Relaxed surfaces of BiSc3Te2 (R-3m)

Miller indices refer to the conventional cell with roughly a = 4.2 Å, c = 31.0 Å. A slab's termination, or an adsorbate's site, needn't be the most stable one. Unless it was free, the lattice is the bulk crystal's, which may come from another functional.

A (01-12) slab (4 Bi, 12 Sc and 8 Te atoms), relaxed in r2SCAN:
24
Lattice="4.2128 0 0 0 10.5314 0 0 0 28.6999" pbc="T T F"
Te 0 2.168 7.491
Sc 2.106 0.252 8.468
Bi 0 8.735 8.78
Sc 2.106 3.399 9.111
Sc 2.106 7.036 9.962
Te 0 4.958 10.535
Te 2.106 1.33 11.112
Sc 0 9.86 11.7
Sc 0 2.773 12.581
Bi 2.106 8.029 12.647
Sc 0 6.058 13.301
Te 2.106 4.126 14.172
Te 0 0.507 14.528
Sc 2.106 9.106 15.399
Sc 2.106 1.86 16.119
Bi 0 7.136 16.053
Sc 2.106 5.304 17
Te 0 3.303 17.588
Te 2.106 10.207 18.164
Sc 0 8.128 18.738
Sc 0 1.234 19.589
Bi 2.106 6.43 19.92
Sc 0 4.381 20.232
Te 2.106 2.465 21.209

A (01-18) slab (5 Bi, 15 Sc and 10 Te atoms), relaxed in r2SCAN:
30
Lattice="4.2128 0 0 0 14.1298 0 0 0 26.6733" pbc="T T F"
Te 0 4.826 7.418
Bi 0 9.04 7.765
Sc 2.106 6.889 7.944
Sc 0 2.023 8.312
Te 0 13.237 8.413
Sc 2.106 11.01 8.459
Te 2.106 2.463 10.141
Sc 0 4.581 10.387
Sc 2.106 13.659 10.571
Bi 2.106 6.634 10.773
Sc 0 8.707 10.858
Te 2.106 10.767 11.298
Te 0 14.029 12.714
Sc 2.106 2.01 13.036
Bi 0 4.081 13.337
Sc 0 11.146 13.337
Sc 2.106 6.153 13.637
Te 0 8.263 13.96
Te 2.106 11.526 15.375
Sc 0 13.585 15.815
Bi 2.106 1.528 15.9
Sc 2.106 8.633 16.102
Sc 0 3.582 16.286
Te 2.106 5.699 16.533
Sc 2.106 11.282 18.215
Te 0 9.055 18.261
Sc 0 6.139 18.362
Sc 2.106 1.273 18.729
Bi 0 13.252 18.908
Te 0 3.337 19.255

A (1 1 -2 18) slab (8 Bi, 24 Sc and 16 Te atoms), relaxed in r2SCAN:
48
Lattice="7.2969 0 0 2.4323 16.2704 0 0 0 24.217" pbc="T T F"
Bi 6.043 4.84 7.14
Te 6.26 15.635 7.288
Te 8.353 10.177 7.358
Sc 7.017 7.492 7.746
Sc 4.791 2.213 7.757
Sc 7.433 12.9 7.79
Bi 2.314 3.237 8.557
Te 2.557 14.006 8.71
Te 4.674 8.627 8.783
Sc 1.575 0.389 8.912
Sc 3.817 5.75 8.903
Sc 3.318 11.199 9.009
Sc 7.236 4.315 9.914
Sc 7.343 15.146 10.023
Bi 6.304 1.497 10.053
Te 1.252 6.973 10.072
Sc 7.259 9.713 10.093
Te 5.959 12.361 10.152
Sc 3.783 2.595 11.275
Te 4.904 5.355 11.505
Sc 3.596 8.041 11.48
Sc 3.583 13.501 11.464
Bi 4.967 16.172 11.529
Te 2.326 10.748 11.621
Te 1.323 3.702 12.596
Sc 7.349 6.409 12.737
Te 6.041 9.095 12.712
Bi 8.41 14.549 12.688
Sc 7.362 0.949 12.753
Sc 7.162 11.855 12.942
Te 4.986 2.09 14.065
Sc 3.686 4.737 14.124
Te 2.396 7.477 14.145
Bi 4.641 12.953 14.164
Sc 6.035 15.575 14.194
Sc 3.709 10.136 14.303
Sc 7.628 3.252 15.208
Sc 7.128 8.7 15.314
Sc 9.37 14.062 15.305
Te 6.272 5.823 15.434
Te 1.092 0.445 15.507
Bi 8.631 11.214 15.66
Sc 3.513 1.551 16.427
Sc 3.928 6.958 16.471
Sc 6.155 12.238 16.46
Te 2.593 4.273 16.859
Te 7.117 15.086 16.929
Bi 4.902 9.611 17.077

A (01-15) slab (10 Bi, 30 Sc and 20 Te atoms), relaxed in r2SCAN:
60
Lattice="8.4257 0 0 2.1064 11.9151 0 0 0 30.5878" pbc="T T F"
Sc 6.308 1.022 8.106
Te 8.428 10.251 8.578
Te 4.211 10.362 8.601
Bi 4.228 6.179 8.718
Bi 8.411 6.283 8.739
Sc 2.204 8.235 9.064
Sc 6.224 8.249 9.067
Te 4.134 2.192 9.321
Te 8.502 2.172 9.313
Sc 2.067 4.364 9.448
Sc 6.356 4.269 9.46
Sc 2.103 11.321 10.463
Sc 6.322 11.327 10.465
Sc 4.21 6.532 11.854
Sc 8.427 6.534 11.861
Te 2.109 8.652 11.869
Te 6.316 8.654 11.87
Sc 4.206 2.381 12.302
Sc 8.431 2.385 12.298
Bi 2.107 4.48 12.279
Bi 6.317 4.48 12.29
Te 2.104 0.238 12.429
Te 6.32 0.246 12.423
Sc 4.209 9.495 13.757
Sc 8.43 9.484 13.767
Te 4.213 6.778 14.925
Te 8.426 6.774 14.926
Sc 2.107 4.678 15.192
Sc 6.319 4.669 15.203
Bi 4.213 2.605 15.294
Bi 8.426 2.605 15.294
Sc 2.106 0.542 15.384
Sc 6.319 0.533 15.396
Te 6.319 10.348 15.662
Te 2.106 10.352 15.661
Sc 2.102 7.642 16.821
Sc 6.323 7.631 16.831
Te 2.106 4.965 18.165
Te 6.321 4.972 18.158
Bi 2.108 0.731 18.297
Bi 6.319 0.731 18.308
Sc 4.22 2.829 18.286
Sc 8.42 2.826 18.29
Te 4.216 8.472 18.718
Te 8.423 8.474 18.719
Sc 2.105 10.592 18.727
Sc 6.322 10.594 18.733
Sc 4.21 5.798 20.123
Sc 8.429 5.805 20.124
Sc 6.358 0.847 21.14
Sc 2.07 0.942 21.128
Te 4.292 3.019 21.266
Te 8.35 3.039 21.274
Sc 4.308 8.877 21.521
Sc 8.329 8.891 21.523
Bi 2.121 10.843 21.848
Bi 6.304 10.947 21.87
Te 6.321 6.764 21.987
Te 2.104 6.875 22.01
Sc 2.118 4.189 22.482

A (0 2 -2 13) slab (16 Bi, 48 Sc and 32 Te atoms), relaxed in r2SCAN with the first 34 atoms held:
96
Lattice="8.4257 0 0 2.1064 25.8829 0 0 0 26.4548" pbc="T T F"
Sc 4.213 4.992 11.129
Sc 8.426 4.992 11.129
Te 2.106 7.111 11.228
Te 6.319 7.111 11.228
Sc 4.213 21.768 11.783
Sc 8.426 21.768 11.783
Te 4.213 10.542 12.338
Te 8.426 10.542 12.338
Sc 2.106 12.661 12.437
Sc 6.319 12.661 12.437
Bi 4.213 14.74 12.505
Bi 8.426 14.74 12.505
Sc 2.106 16.819 12.573
Sc 6.319 16.819 12.573
Te 4.213 18.939 12.672
Te 8.426 18.939 12.672
Sc 4.213 7.712 13.227
Sc 8.426 7.712 13.227
Te 2.106 22.369 13.783
Te 6.319 22.369 13.783
Bi 4.213 0.685 13.95
Bi 8.426 0.685 13.95
Sc 4.213 24.488 13.882
Sc 8.426 24.488 13.882
Sc 2.106 2.764 14.018
Sc 6.319 2.764 14.018
Te 4.213 4.883 14.116
Te 8.426 4.883 14.116
Sc 2.106 19.54 14.672
Sc 6.319 19.54 14.672
Te 2.106 8.313 15.227
Te 6.319 8.313 15.227
Sc 4.213 10.433 15.326
Sc 8.426 10.433 15.326
Bi 4.213 4.908 7.927
Te 4.212 0.785 7.988
Te 8.426 0.765 7.979
Bi 8.426 4.995 7.954
Sc 8.425 11.758 8.083
Te 8.426 9.033 8.227
Sc 2.076 2.862 8.303
Sc 6.35 2.862 8.302
Te 4.213 9.137 8.269
Sc 2.201 6.959 8.41
Sc 6.225 6.959 8.41
Sc 2.115 24.015 9.194
Sc 6.311 24.026 9.188
Te 2.179 12.83 9.401
Te 6.246 12.831 9.401
Bi 2.092 16.998 9.357
Bi 6.333 16.996 9.355
Te 2.11 21.154 9.641
Te 6.316 21.16 9.641
Sc 8.426 14.906 9.695
Sc 4.212 15.005 9.701
Sc 4.215 18.968 9.854
Sc 8.424 18.982 9.856
Sc 2.097 9.933 10.23
Sc 6.329 9.934 10.23
Sc 4.213 0.851 10.986
Sc 8.425 0.854 10.989
Te 4.211 24.628 10.976
Te 8.427 24.623 10.967
Bi 2.107 2.928 11.131
Bi 6.319 2.928 11.131
Bi 2.106 12.497 15.324
Bi 6.32 12.497 15.324
Sc 4.213 14.57 15.466
Sc 8.425 14.574 15.469
Te 2.108 16.679 15.479
Te 6.318 16.685 15.488
Sc 2.116 5.491 16.225
Sc 6.31 5.491 16.225
Sc 2.104 22.34 16.6
Sc 6.321 22.326 16.599
Sc 8.426 0.42 16.754
Sc 4.213 0.519 16.76
Te 8.429 20.147 16.814
Te 4.21 20.154 16.814
Te 2.034 2.595 17.054
Te 6.392 2.594 17.054
Bi 4.227 24.31 17.098
Bi 8.412 24.312 17.1
Sc 4.204 17.293 17.261
Sc 8.434 17.282 17.267
Sc 2.012 8.466 18.045
Sc 6.414 8.466 18.045
Te 8.426 6.288 18.186
Te 4.213 6.391 18.227
Sc 2.137 12.562 18.152
Sc 6.289 12.563 18.152
Sc 4.213 3.667 18.372
Bi 4.213 10.429 18.501
Bi 8.426 10.517 18.528
Te 8.426 14.64 18.467
Te 4.212 14.66 18.476

A (0 2 -2 13) slab (8 Bi, 24 Sc and 16 Te atoms), relaxed in r2SCAN with the first 18 atoms held:
48
Lattice="4.2128 0 0 2.1064 25.8829 0 0 0 25.8995" pbc="T T F"
Sc 2.106 0.342 11.228
Te 4.213 14.999 11.783
Sc 2.106 17.118 11.882
Bi 4.213 19.197 11.95
Sc 2.106 21.277 12.018
Te 4.213 23.396 12.117
Sc 4.213 12.169 12.672
Te 4.213 0.943 13.227
Sc 2.106 3.062 13.326
Bi 4.213 5.142 13.394
Sc 2.106 7.221 13.462
Te 4.213 9.34 13.561
Sc 2.106 23.997 14.116
Te 2.106 12.771 14.672
Sc 4.213 14.89 14.771
Bi 2.106 16.969 14.839
Sc 4.213 19.048 14.907
Te 2.106 21.167 15.005
Te 4.213 5.245 7.434
Bi 4.213 9.449 7.376
Sc 2.106 7.352 7.737
Te 4.213 13.601 7.768
Sc 2.106 11.499 7.869
Sc 4.213 2.595 8.625
Bi 2.106 21.399 8.841
Te 2.106 17.241 8.877
Sc 4.213 19.26 9.133
Te 2.106 25.604 9.085
Sc 4.213 23.401 9.297
Sc 2.106 14.38 9.679
Te 2.106 3.197 10.411
Sc 4.213 5.307 10.43
Sc 4.213 9.44 10.507
Bi 2.106 7.381 10.573
Te 2.106 11.554 10.718
Sc 2.106 9.931 15.723
Sc 4.213 0.889 16.042
Sc 4.213 4.855 16.203
Te 4.213 24.616 16.264
Te 2.106 6.945 16.492
Bi 2.106 2.843 16.56
Sc 4.213 21.778 16.761
Sc 2.106 13.094 17.482
Te 4.213 10.981 17.719
Sc 2.106 17.101 17.66
Sc 4.213 8.259 17.806
Bi 4.213 15.035 18.013
Te 4.213 19.162 17.954

A (10-14) slab (5 Bi, 15 Sc and 10 Te atoms), relaxed in r2SCAN:
30
Lattice="4.2128 0 0 0 11.3427 0 0 0 31.7284" pbc="T T F"
Sc 0 11.086 8.241
Te 0 2.427 8.824
Bi 2.106 9.465 9.069
Sc 2.106 4.331 9.621
Te 0 6.246 9.693
Sc 2.106 1.036 10.615
Sc 0 8.848 11.06
Te 2.106 3.6 12.319
Bi 0 0.056 12.512
Sc 0 5.694 12.586
Te 2.106 7.752 12.924
Sc 0 2.539 14.076
Sc 2.106 10.365 14.311
Te 0 5.173 15.533
Bi 2.106 1.565 15.864
Sc 2.106 7.236 15.864
Te 0 9.299 16.195
Sc 2.106 4.107 17.417
Sc 0 0.591 17.652
Te 2.106 6.72 18.805
Sc 0 8.779 19.143
Bi 0 3.074 19.217
Te 2.106 10.872 19.41
Sc 0 5.624 20.669
Sc 2.106 2.094 21.113
Te 0 8.226 22.035
Sc 2.106 10.141 22.107
Bi 2.106 5.007 22.66
Te 0 0.702 22.904
Sc 0 3.386 23.488

A (1 1 -2 15) slab (14 Bi, 42 Sc and 28 Te atoms), relaxed in r2SCAN:
84
Lattice="14.5937 0 0 -1.2161 14.6942 0 0 0 25.182" pbc="T T F"
Te 1.293 7.476 7.47
Te 8.46 7.722 7.665
Bi 13.271 2.516 7.87
Bi 6.064 2.595 7.882
Sc 0.533 10.068 7.976
Sc -0.277 5.145 8.235
Sc 7.069 5.277 8.243
Te 9.818 11.918 8.506
Te 2.561 11.962 8.49
Sc 12.005 0.017 8.761
Sc 4.775 0.134 8.77
Sc 10.572 9.068 9.024
Sc 3.33 9.076 9.108
Te 4.723 6.484 9.184
Te 12.058 6.528 9.154
Bi 2.256 1.151 9.404
Bi 9.568 1.131 9.524
Sc 3.834 3.628 9.569
Sc 11.09 3.674 9.556
Sc 7.49 12.993 9.973
Sc 0.211 13.067 9.982
Te 6.014 10.37 10.061
Te 13.306 10.367 10.086
Sc 0.151 7.726 10.275
Sc 7.282 7.698 10.333
Te 1.264 4.952 10.606
Te 8.542 4.97 10.645
Sc -0.094 2.305 10.697
Sc 7.186 2.323 10.737
Bi 5.025 14.246 11.145
Bi 12.297 14.24 11.124
Sc 3.667 11.641 11.319
Sc 10.905 11.632 11.29
Te 9.667 8.902 11.703
Te 2.397 8.922 11.784
Sc 3.6 6.196 11.88
Sc 10.922 6.198 11.857
Sc 3.719 0.765 12.193
Te 4.853 3.51 12.237
Te 12.181 3.507 12.177
Sc 11.058 0.753 12.312
Bi 1.216 12.781 12.591
Bi 8.513 12.781 12.591
Te 13.389 7.357 12.945
Sc 7.184 10.114 12.87
Te 6.061 7.361 13.005
Sc -0.07 10.102 12.989
Sc 0.049 4.671 13.302
Sc 7.32 4.669 13.325
Te 1.251 1.946 13.398
Te 8.575 1.965 13.479
Sc 6.121 13.929 13.892
Sc 13.359 13.92 13.863
Bi 12.001 11.315 14.037
Bi 4.729 11.322 14.058
Sc 11.057 8.544 14.445
Te 9.7 5.897 14.537
Sc 3.742 8.562 14.485
Te 2.385 5.916 14.576
Sc 10.96 3.169 14.849
Sc 3.498 3.141 14.907
Te 4.937 0.501 15.096
Te 12.228 0.498 15.121
Sc 2.221 12.495 15.2
Sc 9.536 12.569 15.209
Sc -0.186 7.24 15.614
Sc 7.152 7.193 15.626
Bi 8.674 9.736 15.658
Bi 1.392 9.717 15.778
Te 6.184 4.34 16.028
Te 13.519 4.383 15.998
Sc 0.318 1.791 16.074
Sc 7.67 1.799 16.158
Sc 13.467 10.733 16.412
Sc 6.237 10.85 16.421
Te -0.128 13.6 16.692
Te 7.208 13.643 16.676
Sc 11.173 5.591 16.939
Sc 3.926 5.722 16.947
Sc 3.116 0.799 17.206
Bi 12.178 8.272 17.3
Bi 4.971 8.351 17.312
Te 9.782 3.145 17.517
Te 2.355 3.392 17.712

A (1 1 -2 12) slab (7 Bi, 21 Sc and 14 Te atoms), relaxed in r2SCAN:
42
Lattice="7.2969 0 0 2.4323 13.266 0 0 0 26.8059" pbc="T T F"
Sc 4.306 0.811 7.928
Te 6.014 11.393 7.873
Bi 2.226 2.601 8.178
Sc 7.447 9.111 8.904
Te 1.193 6.491 9.003
Sc 3.906 13.047 9.239
Te 2.526 10.421 9.557
Sc 7.412 3.87 9.741
Bi 6.226 1.18 9.965
Sc 3.442 7.724 10.415
Te 4.87 5.198 10.624
Sc 7.292 11.818 10.635
Sc 3.658 2.469 10.929
Te 5.994 9.128 11.308
Sc 7.317 6.527 11.767
Bi 4.931 13.147 11.871
Te 1.269 3.852 12.325
Sc 3.577 10.517 12.305
Sc 7.31 1.166 12.769
Te 2.394 7.83 13.049
Sc 3.648 5.182 13.403
Bi 8.513 11.815 13.403
Te 4.903 2.535 13.757
Sc 7.283 9.199 14.037
Te 6.028 6.513 14.481
Sc 6.152 13.114 14.501
Bi 4.798 10.484 14.935
Sc 7.277 3.838 15.039
Te 1.303 1.237 15.498
Sc 3.639 7.896 15.877
Te 2.427 5.167 16.182
Sc 2.437 11.812 16.171
Sc 3.855 2.641 16.39
Bi 8.368 9.185 16.841
Sc 7.182 6.495 17.065
Te 7.203 13.21 17.249
Sc 5.823 10.584 17.567
Te 6.103 3.874 17.803
Sc 7.147 1.254 17.902
Bi 5.071 7.764 18.628
Sc 2.991 9.554 18.878
Te 3.715 12.238 18.933

A (02-21) slab (6 Bi, 18 Sc and 12 Te atoms), relaxed in r2SCAN with the first 15 atoms held:
36
Lattice="4.2128 0 0 -2.1064 20.5294 0 0 0 27.3441" pbc="T T F"
Sc 2.106 18.556 11.499
Te 0 3.132 11.802
Bi 0 9.94 12.206
Te 0 16.749 12.61
Sc 2.106 1.325 12.913
Sc 2.106 4.754 13.117
Sc 2.106 8.184 13.32
Te 2.106 13.288 13.623
Bi 2.106 20.097 14.027
Te 0 6.376 14.431
Sc 0 11.481 14.734
Sc 0 14.911 14.938
Sc 0 18.34 15.141
Te 2.106 2.916 15.444
Bi 2.106 9.724 15.848
Te 2.106 3.298 8.142
Bi 2.106 9.62 8.055
Sc 0 11.482 8.153
Sc 0 1.565 9.437
Sc 0 4.813 9.518
Sc 0 8.458 9.774
Te 0 13.653 9.925
Bi 0 20.166 10.174
Te 2.106 6.558 10.724
Sc 2.106 11.565 10.787
Sc 2.106 15.073 11.435
Te 2.106 16.585 16.113
Sc 0 1.01 16.482
Sc 0 4.645 16.689
Sc 0 7.899 16.801
Te 0 13.083 17.26
Bi 0 20.02 17.871
Te 2.106 6.164 18.068
Sc 2.106 14.792 18.291
Sc 2.106 18.064 18.547
Te 0 16.304 19.759

A (10-11) slab (4 Bi, 12 Sc and 8 Te atoms), relaxed in r2SCAN with the first 12 atoms held:
24
Lattice="4.2128 0 0 -2.1064 10.3186 0 0 0 29.9947" pbc="T T F"
Te 2.106 7.203 11.676
Bi 2.106 0.43 12.48
Te 0 3.975 13.283
Sc 2.106 9.216 13.886
Sc 2.106 5.804 14.291
Sc 2.106 2.393 14.696
Te 0 7.633 15.299
Bi 0 0.86 16.103
Te 2.106 4.405 16.906
Sc 0 9.646 17.509
Sc 0 6.234 17.914
Sc 0 2.823 18.319
Sc 2.106 1.24 8.265
Bi 2.106 9.701 8.463
Te 2.106 3.71 9.581
Sc 0 8.847 10.362
Sc 0 1.829 10.838
Sc 0 5.352 10.83
Te 2.106 8.077 18.771
Bi 2.106 1.377 19.847
Te 0 4.85 20.511
Sc 2.106 9.959 20.912
Sc 2.106 6.698 21.241
Te 0 8.439 22.414

A (10-13) slab (9 Bi, 27 Sc and 18 Te atoms), relaxed in r2SCAN with the first 21 atoms held:
54
Lattice="4.2128 0 0 -2.1064 32.6304 0 0 0 27.4891" pbc="T T F"
Sc 0 5.642 12.026
Sc 0 20.164 12.019
Sc 2.106 23.752 12.033
Te 2.106 7.649 12.602
Bi 0 11.285 12.599
Te 2.106 14.92 12.595
Sc 0 2.406 13.178
Sc 0 16.927 13.172
Sc 0 31.448 13.165
Te 2.106 18.934 13.748
Bi 0 22.569 13.745
Te 2.106 26.205 13.741
Sc 2.106 10.103 14.311
Sc 0 13.691 14.324
Sc 0 28.212 14.317
Bi 2.106 1.224 14.89
Te 0 4.859 14.887
Te 2.106 30.219 14.894
Sc 2.106 6.866 15.463
Sc 2.106 21.387 15.456
Sc 0 24.975 15.47
Sc 0 11.209 8.376
Bi 2.106 9.423 8.937
Te 0 13.905 9.074
Sc 0 22.687 9.58
Sc 2.106 15.814 9.973
Bi 2.106 20.964 10.116
Te 0 17.714 10.313
Te 0 25.333 10.254
Sc 2.106 1.239 10.589
Sc 2.106 12.396 10.756
Sc 0 8.935 10.964
Sc 2.106 27.177 11.148
Te 2.106 3.851 11.314
Bi 2.106 32.236 11.281
Te 0 29.053 11.469
Te 0 8.856 15.896
Te 0 16.037 16.033
Bi 2.106 12.615 16.125
Sc 2.106 17.925 16.332
Sc 2.106 3.661 16.619
Sc 0 0.015 16.65
Te 0 19.781 17.225
Te 0 27.367 17.167
Bi 2.106 24.14 17.362
Sc 2.106 29.249 17.49
Sc 0 11.173 17.553
Sc 0 22.423 17.918
Te 2.106 6.145 18.311
Te 0 31.102 18.398
Bi 0 2.835 18.518
Sc 0 8.099 18.618
Sc 2.106 1.121 19.097
Te 2.106 10.056 19.376
